Relaxed structures from a DFT study of GeH4 adsorbed on bare TiN(111), ending in Ti

They can include metastable forms and reference structures, such as a clean host or a free molecule. Learned potentials proposed many of the starting structures, and made any amorphous part.

A slab (GeH4N36O12Ti48, net moment 4.1 μB), relaxed in r2SCAN+rVV10 with the first 48 atoms held:
101
Lattice="10.3475 0 0 -5.1737 8.9612 0 0 0 25" pbc="T T F"
O 1.725 0 5
O 6.898 0 5
O -0.862 1.494 5
O 4.311 1.494 5
O 1.725 2.987 5
O 6.898 2.987 5
O -0.862 4.481 5
O 4.311 4.481 5
O -3.449 5.974 5
O 1.725 5.974 5
O -0.862 7.468 5
O 4.311 7.468 5
Ti 3.449 0 5.95
Ti 8.623 0 5.95
Ti 0.862 1.494 5.95
Ti 6.036 1.494 5.95
Ti -1.725 2.987 5.95
Ti 3.449 2.987 5.95
Ti 0.862 4.481 5.95
Ti 6.036 4.481 5.95
Ti -1.725 5.974 5.95
Ti 3.449 5.974 5.95
Ti -4.311 7.468 5.95
Ti 0.862 7.468 5.95
N 0 0 7.17
N 5.174 0 7.17
N 2.587 1.494 7.17
N 7.761 1.494 7.17
N 0 2.987 7.17
N 5.174 2.987 7.17
N -2.587 4.481 7.17
N 2.587 4.481 7.17
N 0 5.974 7.17
N 5.174 5.974 7.17
N -2.587 7.468 7.17
N 2.587 7.468 7.17
Ti 1.725 0 8.389
Ti 6.898 0 8.389
Ti -0.862 1.494 8.389
Ti 4.311 1.494 8.389
Ti 1.725 2.987 8.389
Ti 6.898 2.987 8.389
Ti -0.862 4.481 8.389
Ti 4.311 4.481 8.389
Ti -3.449 5.974 8.389
Ti 1.725 5.974 8.389
Ti -0.862 7.468 8.389
Ti 4.311 7.468 8.389
N 3.446 0.004 9.627
N 8.627 0.005 9.628
N 0.865 1.501 9.631
N 6.039 1.494 9.627
N -1.72 2.991 9.632
N 3.455 2.987 9.629
N 0.866 4.487 9.627
N 6.039 4.479 9.632
N -1.727 5.977 9.628
N 3.454 5.977 9.629
N -4.313 7.47 9.625
N 0.865 7.471 9.626
Ti 5.164 0.012 10.855
Ti 10.343 -0.001 10.854
Ti 2.59 1.499 10.874
Ti 7.765 1.489 10.858
Ti 0.006 3.003 10.881
Ti 5.178 2.977 10.88
Ti -2.58 4.482 10.871
Ti 2.594 4.477 10.851
Ti -0.011 5.965 10.86
Ti 5.176 5.976 10.867
Ti -2.593 7.468 10.876
Ti 2.601 7.473 10.868
N 1.725 0.004 12.089
N 6.903 0.012 12.079
N -0.853 1.51 12.079
N 4.318 1.484 12.086
N 1.735 3.01 12.09
N 6.905 2.985 12.093
N -0.858 4.502 12.089
N 4.324 4.468 12.075
N -3.442 5.973 12.093
N 1.735 5.974 12.078
N -0.898 7.473 12.067
N 4.323 7.472 12.084
Ti 0.84 7.488 13.147
Ti 3.459 0.016 13.211
Ti 8.643 0.003 13.243
Ti 0.86 1.494 13.205
Ti 6.064 1.491 13.233
Ti -1.711 2.987 13.205
Ti 3.464 3.007 13.201
Ti 0.889 4.497 13.233
Ti 6.04 4.493 13.212
Ti -1.724 5.981 13.21
Ti 3.448 5.974 13.215
Ti 6.018 7.493 13.214
H 0.019 0.033 14.199
H 7.802 1.531 14.183
H 2.628 4.454 14.181
Ge 2.17 7.412 15.14
H 2.586 7.342 16.607

A slab (GeH4N36O12Ti48, net moment 4.7 μB), relaxed in r2SCAN+rVV10 with the first 48 atoms held:
101
Lattice="10.3475 0 0 -5.1737 8.9612 0 0 0 25" pbc="T T F"
O 1.725 0 5
O 6.898 0 5
O -0.862 1.494 5
O 4.311 1.494 5
O 1.725 2.987 5
O 6.898 2.987 5
O -0.862 4.481 5
O 4.311 4.481 5
O -3.449 5.974 5
O 1.725 5.974 5
O -0.862 7.468 5
O 4.311 7.468 5
Ti 3.449 0 5.95
Ti 8.623 0 5.95
Ti 0.862 1.494 5.95
Ti 6.036 1.494 5.95
Ti -1.725 2.987 5.95
Ti 3.449 2.987 5.95
Ti 0.862 4.481 5.95
Ti 6.036 4.481 5.95
Ti -1.725 5.974 5.95
Ti 3.449 5.974 5.95
Ti -4.311 7.468 5.95
Ti 0.862 7.468 5.95
N 0 0 7.17
N 5.174 0 7.17
N 2.587 1.494 7.17
N 7.761 1.494 7.17
N 0 2.987 7.17
N 5.174 2.987 7.17
N -2.587 4.481 7.17
N 2.587 4.481 7.17
N 0 5.974 7.17
N 5.174 5.974 7.17
N -2.587 7.468 7.17
N 2.587 7.468 7.17
Ti 1.725 0 8.389
Ti 6.898 0 8.389
Ti -0.862 1.494 8.389
Ti 4.311 1.494 8.389
Ti 1.725 2.987 8.389
Ti 6.898 2.987 8.389
Ti -0.862 4.481 8.389
Ti 4.311 4.481 8.389
Ti -3.449 5.974 8.389
Ti 1.725 5.974 8.389
Ti -0.862 7.468 8.389
Ti 4.311 7.468 8.389
N 8.615 0.004 9.631
N 0.862 1.497 9.626
N 6.03 1.496 9.63
N 3.453 2.994 9.629
N 8.614 2.989 9.63
N 0.869 4.477 9.629
N 6.04 4.489 9.629
N -1.716 5.974 9.632
N 3.455 5.981 9.631
N -4.305 7.477 9.627
N 0.867 7.465 9.63
N -1.719 8.96 9.628
Ti 2.594 1.495 10.843
Ti 10.332 0.011 10.862
Ti 7.747 1.497 10.872
Ti -0.015 2.979 10.862
Ti 5.182 3.001 10.858
Ti 2.597 4.49 10.87
Ti 7.754 4.483 10.879
Ti 0.019 5.964 10.874
Ti 5.191 5.99 10.875
Ti -2.577 7.461 10.867
Ti 2.581 7.467 10.878
Ti 0.008 8.949 10.859
N 1.716 0.014 12.024
N 1.716 2.984 12.024
N 6.898 -0.001 12.097
N -0.858 1.498 12.088
N 4.296 1.499 12.071
N 6.898 2.999 12.098
N -0.856 4.475 12.094
N 4.322 4.502 12.08
N -3.436 5.993 12.096
N 1.738 5.964 12.096
N -0.851 7.455 12.081
N 4.317 7.484 12.094
Ti 8.63 0.031 13.204
Ti 0.92 1.504 13.243
Ti 5.979 1.504 13.215
Ti -1.715 2.975 13.207
Ti 0.892 4.444 13.218
Ti 6.019 4.482 13.202
Ti -1.712 5.972 13.205
Ti 3.46 5.998 13.205
Ti -4.282 7.522 13.216
Ti 0.845 7.485 13.203
Ti 3.421 0.009 13.27
Ti 3.422 2.999 13.271
H 5.179 3.023 14.189
H 0.002 8.941 14.188
H 1.669 3.015 14.395
H -3.526 8.956 14.393
Ge 3.332 1.504 15.334

A slab (GeH4N36O12Ti48, net moment 4.1 μB), relaxed in r2SCAN+rVV10 with the first 48 atoms held:
101
Lattice="10.3475 0 0 -5.1737 8.9612 0 0 0 25" pbc="T T F"
O 1.725 0 5
O 6.898 0 5
O -0.862 1.494 5
O 4.311 1.494 5
O 1.725 2.987 5
O 6.898 2.987 5
O -0.862 4.481 5
O 4.311 4.481 5
O -3.449 5.974 5
O 1.725 5.974 5
O -0.862 7.468 5
O 4.311 7.468 5
Ti 3.449 0 5.95
Ti 8.623 0 5.95
Ti 0.862 1.494 5.95
Ti 6.036 1.494 5.95
Ti -1.725 2.987 5.95
Ti 3.449 2.987 5.95
Ti 0.862 4.481 5.95
Ti 6.036 4.481 5.95
Ti -1.725 5.974 5.95
Ti 3.449 5.974 5.95
Ti -4.311 7.468 5.95
Ti 0.862 7.468 5.95
N 0 0 7.17
N 5.174 0 7.17
N 2.587 1.494 7.17
N 7.761 1.494 7.17
N 0 2.987 7.17
N 5.174 2.987 7.17
N -2.587 4.481 7.17
N 2.587 4.481 7.17
N 0 5.974 7.17
N 5.174 5.974 7.17
N -2.587 7.468 7.17
N 2.587 7.468 7.17
Ti 1.725 0 8.389
Ti 6.898 0 8.389
Ti -0.862 1.494 8.389
Ti 4.311 1.494 8.389
Ti 1.725 2.987 8.389
Ti 6.898 2.987 8.389
Ti -0.862 4.481 8.389
Ti 4.311 4.481 8.389
Ti -3.449 5.974 8.389
Ti 1.725 5.974 8.389
Ti -0.862 7.468 8.389
Ti 4.311 7.468 8.389
N 3.453 -0.001 9.628
N 8.626 0.006 9.629
N 0.865 1.494 9.628
N 6.039 1.501 9.629
N -1.722 2.993 9.626
N 3.453 2.986 9.63
N 0.863 4.481 9.627
N 6.034 4.486 9.63
N -1.727 5.977 9.628
N 3.447 5.978 9.628
N -4.312 7.47 9.631
N 0.863 7.47 9.627
Ti 0.002 0.003 10.873
Ti 5.176 0.002 10.859
Ti 2.587 1.487 10.865
Ti 7.766 1.501 10.871
Ti 0.001 2.976 10.863
Ti 5.175 2.999 10.88
Ti 2.59 4.475 10.856
Ti 7.754 4.485 10.857
Ti -0.009 5.976 10.859
Ti 5.164 5.971 10.864
Ti -2.582 7.466 10.872
Ti 2.593 7.474 10.861
N 1.735 0.009 12.093
N 6.92 0.036 12.078
N 4.315 1.493 12.086
N 9.481 1.493 12.084
N 1.742 2.964 12.073
N 6.91 2.985 12.088
N -0.862 4.489 12.086
N 4.296 4.495 12.085
N 1.714 5.977 12.072
N 6.886 5.98 12.085
N -0.856 7.468 12.083
N 4.303 7.472 12.093
Ti 3.455 0.005 13.226
Ti 8.633 0.033 13.213
Ti 0.88 1.502 13.207
Ti 6.046 1.51 13.215
Ti -1.721 3.024 13.214
Ti 3.449 2.975 13.208
Ti 0.882 4.476 13.179
Ti 6.038 4.51 13.21
Ti -1.716 5.971 13.228
Ti 3.451 5.976 13.222
Ti 0.869 7.498 13.171
Ti 6.023 7.463 13.204
H 2.587 1.495 14.204
H 7.731 4.498 14.187
H 5.177 5.98 14.209
Ge 0.294 6.106 15.122
H 0.159 5.861 16.62

A slab (GeH4N36O12Ti48, net moment 3 μB), relaxed in r2SCAN+rVV10 with the first 48 atoms held:
101
Lattice="10.3475 0 0 -5.1737 8.9612 0 0 0 25" pbc="T T F"
O 1.725 0 5
O 6.898 0 5
O -0.862 1.494 5
O 4.311 1.494 5
O 1.725 2.987 5
O 6.898 2.987 5
O -0.862 4.481 5
O 4.311 4.481 5
O -3.449 5.974 5
O 1.725 5.974 5
O -0.862 7.468 5
O 4.311 7.468 5
Ti 3.449 0 5.95
Ti 8.623 0 5.95
Ti 0.862 1.494 5.95
Ti 6.036 1.494 5.95
Ti -1.725 2.987 5.95
Ti 3.449 2.987 5.95
Ti 0.862 4.481 5.95
Ti 6.036 4.481 5.95
Ti -1.725 5.974 5.95
Ti 3.449 5.974 5.95
Ti -4.311 7.468 5.95
Ti 0.862 7.468 5.95
N 0 0 7.17
N 5.174 0 7.17
N 2.587 1.494 7.17
N 7.761 1.494 7.17
N 0 2.987 7.17
N 5.174 2.987 7.17
N -2.587 4.481 7.17
N 2.587 4.481 7.17
N 0 5.974 7.17
N 5.174 5.974 7.17
N -2.587 7.468 7.17
N 2.587 7.468 7.17
Ti 1.725 0 8.389
Ti 6.898 0 8.389
Ti -0.862 1.494 8.389
Ti 4.311 1.494 8.389
Ti 1.725 2.987 8.389
Ti 6.898 2.987 8.389
Ti -0.862 4.481 8.389
Ti 4.311 4.481 8.389
Ti -3.449 5.974 8.389
Ti 1.725 5.974 8.389
Ti -0.862 7.468 8.389
Ti 4.311 7.468 8.389
N 3.453 0.006 9.631
N 8.629 0.002 9.628
N 0.867 1.494 9.629
N 6.039 1.498 9.629
N -1.722 2.988 9.629
N 3.447 2.992 9.628
N 0.859 4.486 9.627
N 6.037 4.483 9.628
N -1.723 5.978 9.629
N 3.447 5.977 9.628
N -4.307 7.467 9.628
N 0.864 7.476 9.63
Ti 5.175 0.005 10.874
Ti 2.589 1.501 10.879
Ti 7.771 1.482 10.865
Ti 0.006 2.983 10.863
Ti 5.164 2.988 10.862
Ti -2.587 4.482 10.868
Ti 2.582 4.482 10.86
Ti -0.002 5.987 10.864
Ti 5.165 5.973 10.863
Ti -2.578 7.469 10.864
Ti 2.59 7.472 10.866
Ti -5.173 8.959 10.862
N 6.889 0.015 12.093
N -0.841 1.482 12.074
N 4.324 1.497 12.097
N 1.724 2.999 12.092
N 6.902 2.999 12.081
N -0.873 4.485 12.081
N 4.292 4.474 12.07
N -3.436 5.969 12.081
N 1.719 5.976 12.089
N -0.856 7.5 12.082
N 4.326 7.474 12.086
N -3.444 8.959 12.09
Ti 3.471 0.018 13.216
Ti 0.852 1.472 13.208
Ti 6.054 1.537 13.218
Ti -1.713 2.98 13.195
Ti 3.432 3.026 13.201
Ti 0.855 4.481 13.216
Ti 6.025 4.503 13.198
Ti -1.703 5.998 13.203
Ti 3.43 5.973 13.211
Ti -4.298 7.461 13.216
Ti 0.884 7.49 13.206
Ti 3.475 8.942 13.209
H 2.576 4.49 14.206
H 2.595 7.471 14.194
H 5.176 8.95 14.206
Ge 7.765 4.469 15.108
H -2.587 4.481 16.632

A slab (GeH4N36O12Ti48), relaxed in rev-vdW-DF2 with the first 48 atoms held:
101
Lattice="10.362 0 0 -5.181 8.9737 0 0 0 25.035" pbc="T T F"
O 1.727 0 5.007
O 6.908 0 5.007
O -0.863 1.496 5.007
O 4.317 1.496 5.007
O 1.727 2.991 5.007
O 6.908 2.991 5.007
O -0.863 4.487 5.007
O 4.317 4.487 5.007
O -3.454 5.982 5.007
O 1.727 5.982 5.007
O -0.863 7.479 5.007
O 4.317 7.479 5.007
Ti 3.454 0 5.958
Ti 8.635 0 5.958
Ti 0.863 1.496 5.958
Ti 6.045 1.496 5.958
Ti -1.727 2.991 5.958
Ti 3.454 2.991 5.958
Ti 0.863 4.487 5.958
Ti 6.045 4.487 5.958
Ti -1.727 5.982 5.958
Ti 3.454 5.982 5.958
Ti -4.317 7.479 5.958
Ti 0.863 7.479 5.958
N 0 0 7.18
N 5.181 0 7.18
N 2.591 1.496 7.18
N 7.772 1.496 7.18
N 0 2.991 7.18
N 5.181 2.991 7.18
N -2.591 4.487 7.18
N 2.591 4.487 7.18
N 0 5.982 7.18
N 5.181 5.982 7.18
N -2.591 7.479 7.18
N 2.591 7.479 7.18
Ti 1.727 0 8.401
Ti 6.908 0 8.401
Ti -0.863 1.496 8.401
Ti 4.317 1.496 8.401
Ti 1.727 2.991 8.401
Ti 6.908 2.991 8.401
Ti -0.863 4.487 8.401
Ti 4.317 4.487 8.401
Ti -3.454 5.982 8.401
Ti 1.727 5.982 8.401
Ti -0.863 7.479 8.401
Ti 4.317 7.479 8.401
N 3.457 0.006 9.642
N 8.64 0.002 9.642
N 0.868 1.497 9.641
N 6.049 1.501 9.641
N -1.724 2.991 9.641
N 3.452 2.995 9.641
N 0.86 4.492 9.64
N 6.044 4.489 9.641
N -1.725 5.987 9.642
N 3.452 5.985 9.641
N -4.313 7.475 9.64
N 0.864 7.486 9.641
Ti 5.183 0.006 10.882
Ti 2.592 1.503 10.891
Ti 7.782 1.484 10.88
Ti 0.006 2.986 10.875
Ti 5.17 2.989 10.876
Ti 2.585 4.491 10.873
Ti 7.77 4.487 10.879
Ti -0.002 5.997 10.878
Ti 5.172 5.98 10.877
Ti -2.583 7.481 10.875
Ti 2.595 7.481 10.879
Ti -5.176 8.971 10.874
N 6.901 0.018 12.117
N -0.845 1.485 12.098
N 4.33 1.499 12.125
N 1.723 3.001 12.116
N 6.911 3 12.102
N -0.876 4.493 12.1
N 4.301 4.481 12.098
N -3.44 5.976 12.1
N 1.717 5.987 12.114
N -0.859 7.51 12.107
N 4.333 7.479 12.108
N -3.443 8.97 12.119
Ti 3.482 0.017 13.211
Ti 0.845 1.465 13.214
Ti 6.06 1.537 13.23
Ti -1.717 2.991 13.207
Ti 3.433 3.031 13.211
Ti 0.856 4.482 13.223
Ti 6.039 4.506 13.21
Ti -1.71 6.004 13.215
Ti 3.423 5.979 13.225
Ti -4.307 7.474 13.222
Ti 0.89 7.508 13.212
Ti 3.483 8.945 13.221
H 2.574 4.493 14.233
H 2.593 7.479 14.222
H -5.171 8.958 14.232
Ge 7.774 4.472 15.139
H -2.59 4.487 16.68

A slab (GeH4N36O12Ti48), relaxed in vdW-DF2 with the first 48 atoms held:
101
Lattice="10.6041 0 0 -5.3021 9.1834 0 0 0 25.62" pbc="T T F"
O 1.768 0 5.124
O 7.069 0 5.124
O -0.883 1.531 5.124
O 4.418 1.531 5.124
O 1.768 3.061 5.124
O 7.069 3.061 5.124
O -0.883 4.592 5.124
O 4.418 4.592 5.124
O -3.535 6.122 5.124
O 1.768 6.122 5.124
O -0.883 7.653 5.124
O 4.418 7.653 5.124
Ti 3.534 0 6.098
Ti 8.837 0 6.098
Ti 0.883 1.531 6.098
Ti 6.186 1.531 6.098
Ti -1.768 3.061 6.098
Ti 3.534 3.061 6.098
Ti 0.883 4.592 6.098
Ti 6.186 4.592 6.098
Ti -1.768 6.122 6.098
Ti 3.534 6.122 6.098
Ti -4.418 7.653 6.098
Ti 0.883 7.653 6.098
N 0 0 7.348
N 5.302 0 7.348
N 2.651 1.531 7.348
N 7.953 1.531 7.348
N 0 3.061 7.348
N 5.302 3.061 7.348
N -2.651 4.592 7.348
N 2.651 4.592 7.348
N 0 6.122 7.348
N 5.302 6.122 7.348
N -2.651 7.653 7.348
N 2.651 7.653 7.348
Ti 1.768 0 8.597
Ti 7.069 0 8.597
Ti -0.883 1.531 8.597
Ti 4.418 1.531 8.597
Ti 1.768 3.061 8.597
Ti 7.069 3.061 8.597
Ti -0.883 4.592 8.597
Ti 4.418 4.592 8.597
Ti -3.535 6.122 8.597
Ti 1.768 6.122 8.597
Ti -0.883 7.653 8.597
Ti 4.418 7.653 8.597
N 3.538 0.004 9.863
N 8.841 0.002 9.863
N 0.887 1.532 9.863
N 6.19 1.537 9.863
N -1.766 3.063 9.865
N 3.533 3.065 9.863
N 0.879 4.596 9.862
N 6.187 4.594 9.865
N -1.767 6.125 9.866
N 3.534 6.124 9.863
N -4.414 7.649 9.863
N 0.884 7.658 9.863
Ti 5.306 0.006 11.132
Ti 2.651 1.537 11.138
Ti 7.964 1.519 11.131
Ti 0.004 3.054 11.126
Ti 5.291 3.062 11.127
Ti -2.652 4.593 11.148
Ti 2.645 4.595 11.122
Ti -0.003 6.135 11.129
Ti 5.292 6.119 11.129
Ti -2.644 7.654 11.127
Ti 2.656 7.655 11.126
Ti -5.3 9.178 11.123
N 7.06 0.017 12.397
N -0.865 1.518 12.378
N 4.43 1.533 12.403
N 1.764 3.068 12.396
N 7.074 3.072 12.392
N -0.899 4.597 12.39
N 4.398 4.583 12.377
N -3.519 6.114 12.389
N 1.757 6.125 12.395
N -0.878 7.687 12.384
N 4.433 7.654 12.388
N -3.524 9.18 12.399
Ti 3.566 0.017 13.516
Ti 0.864 1.499 13.519
Ti 6.198 1.573 13.534
Ti -1.752 3.051 13.53
Ti 3.514 3.096 13.519
Ti 0.872 4.582 13.527
Ti 6.169 4.614 13.533
Ti 3.507 6.115 13.532
Ti -1.741 6.156 13.54
Ti -4.407 7.644 13.526
Ti 0.906 7.684 13.518
Ti 3.559 9.157 13.53
H 2.633 4.595 14.52
H 2.652 7.651 14.51
H -5.292 9.166 14.52
Ge 7.955 4.575 15.481
H -2.651 4.595 17.032

A slab (GeH4N36O12Ti48, net moment 1.4 μB), relaxed in RPBE with the first 48 atoms held:
101
Lattice="10.4686 0 0 -5.2343 9.066 0 0 0 25.2925" pbc="T T F"
O 1.745 0 5.059
O 6.979 0 5.059
O -0.872 1.512 5.059
O 4.361 1.512 5.059
O 1.745 3.022 5.059
O 6.979 3.022 5.059
O -0.872 4.533 5.059
O 4.361 4.533 5.059
O -3.489 6.044 5.059
O 1.745 6.044 5.059
O -0.872 7.555 5.059
O 4.361 7.555 5.059
Ti 3.489 0 6.02
Ti 8.724 0 6.02
Ti 0.872 1.512 6.02
Ti 6.107 1.512 6.02
Ti -1.745 3.022 6.02
Ti 3.489 3.022 6.02
Ti 0.872 4.533 6.02
Ti 6.107 4.533 6.02
Ti -1.745 6.044 6.02
Ti 3.489 6.044 6.02
Ti -4.361 7.555 6.02
Ti 0.872 7.555 6.02
N 0 0 7.254
N 5.234 0 7.254
N 2.617 1.512 7.254
N 7.852 1.512 7.254
N 0 3.022 7.254
N 5.234 3.022 7.254
N -2.617 4.533 7.254
N 2.617 4.533 7.254
N 0 6.044 7.254
N 5.234 6.044 7.254
N -2.617 7.555 7.254
N 2.617 7.555 7.254
Ti 1.745 0 8.487
Ti 6.979 0 8.487
Ti -0.872 1.512 8.487
Ti 4.361 1.512 8.487
Ti 1.745 3.022 8.487
Ti 6.979 3.022 8.487
Ti -0.872 4.533 8.487
Ti 4.361 4.533 8.487
Ti -3.489 6.044 8.487
Ti 1.745 6.044 8.487
Ti -0.872 7.555 8.487
Ti 4.361 7.555 8.487
N 3.493 0.006 9.741
N 8.729 0.002 9.74
N 0.877 1.512 9.741
N 6.111 1.516 9.74
N -1.742 3.022 9.74
N 3.487 3.026 9.74
N 0.869 4.538 9.739
N 6.106 4.535 9.74
N -1.743 6.049 9.742
N 3.488 6.047 9.74
N -4.357 7.553 9.739
N 0.873 7.563 9.74
Ti 5.236 0.005 10.997
Ti 2.619 1.519 11.005
Ti 7.862 1.498 10.993
Ti 0.007 3.016 10.988
Ti 5.222 3.02 10.989
Ti -2.618 4.533 10.991
Ti 2.613 4.537 10.985
Ti 5.225 6.042 10.99
Ti -0.002 6.059 10.992
Ti -2.609 7.558 10.989
Ti 2.622 7.558 10.992
Ti -5.232 9.064 10.986
N 6.971 0.018 12.241
N -0.854 1.501 12.223
N 4.375 1.515 12.249
N 1.742 3.031 12.24
N 6.983 3.032 12.229
N -0.884 4.54 12.227
N 4.345 4.527 12.222
N -3.475 6.039 12.227
N 1.735 6.048 12.238
N -0.867 7.586 12.233
N 4.378 7.557 12.232
N -3.479 9.063 12.242
Ti 3.518 0.019 13.348
Ti 0.855 1.48 13.348
Ti -1.734 3.023 13.339
Ti 3.467 3.065 13.344
Ti 6.103 4.553 13.342
Ti -1.729 6.065 13.349
Ti 0.902 7.586 13.344
Ti 6.121 1.552 13.363
Ti 0.869 4.528 13.354
Ti 3.456 6.042 13.356
Ti -4.352 7.554 13.355
Ti 3.519 9.036 13.354
H 2.602 4.54 14.374
H 2.62 7.557 14.363
H -5.225 9.052 14.374
Ge 7.853 4.511 15.296
H 7.849 4.526 16.841
